Relaxed structures: P42/mnm MgF2(100) on Fm-3m ScN(100)

3 cells of MgF2(100) on 4 of ScN(100), with [010] along [001]; the film is strained by −0.8% and −1.8% in the plane and +1.6% along its normal. The learned potential PET-MAD placed the film on the substrate, for up to three pairs of terminations. DFT then relaxed up to 6 Å on each side of the interface, with the rest of the substrate held and the rest of the film rigid, and the same atoms of each slab alone.

The strained slab of P42/mnm MgF2(100) alone (48 F and 24 Mg atoms), relaxed in r2SCAN+rVV10:
72
Lattice="3.1844 3.1844 0 -6.3688 6.3688 0 0 0 32" pbc="T T F"
F 0.843 2.967 6.839
F -1.28 5.09 6.839
F -3.403 7.213 6.839
Mg 2.363 2.364 7.791
Mg 0.24 4.487 7.791
Mg -1.883 6.61 7.791
F 2.067 4.191 8.618
F -0.055 6.314 8.618
F -2.178 8.437 8.618
F 1.499 1.5 9.303
F -0.624 3.623 9.303
F -2.747 5.745 9.303
Mg -0.249 1.874 10.151
Mg -2.372 3.997 10.151
Mg -4.495 6.12 10.151
F 0.143 0.144 11.031
F -1.98 2.267 11.031
F -4.103 4.39 11.031
F 0.675 2.8 11.621
F -1.447 4.923 11.62
F -3.57 7.045 11.621
Mg 2.399 2.401 12.505
Mg 0.276 4.524 12.505
Mg -1.847 6.646 12.505
F 1.982 4.103 13.406
F -0.141 6.226 13.406
F -2.264 8.349 13.406
F -0.669 3.574 13.936
F -2.792 5.697 13.936
F -4.915 7.82 13.936
Mg -0.255 1.87 14.835
Mg -2.377 3.993 14.835
Mg -4.5 6.115 14.835
F 0.16 0.164 15.733
F -1.963 2.287 15.733
F -4.086 4.41 15.733
F 0.692 2.821 16.264
F -1.431 4.944 16.264
F -3.554 7.067 16.264
Mg 2.399 2.401 17.166
Mg 0.276 4.524 17.166
Mg -1.847 6.646 17.166
F 1.982 4.103 18.066
F -0.141 6.226 18.066
F -2.264 8.349 18.066
F -0.669 3.574 18.597
F -2.792 5.697 18.597
F -4.915 7.82 18.597
Mg -0.255 1.87 19.495
Mg -2.377 3.993 19.495
Mg -4.5 6.115 19.495
F 0.145 0.146 20.38
F -1.978 2.269 20.38
F -4.101 4.392 20.38
F 0.672 2.795 20.967
F -1.451 4.918 20.967
F -3.574 7.041 20.967
Mg 2.403 2.403 21.841
Mg 0.28 4.526 21.841
Mg -1.843 6.648 21.841
F 2.029 4.151 22.696
F -0.094 6.274 22.696
F -2.216 8.397 22.696
F 1.537 1.537 23.381
F -0.586 3.66 23.381
F -2.709 5.783 23.381
Mg -0.29 1.833 24.207
Mg -2.413 3.956 24.207
Mg -4.535 6.079 24.207
F 0.325 0.324 25.18
F -1.798 2.447 25.18
F -3.921 4.57 25.18
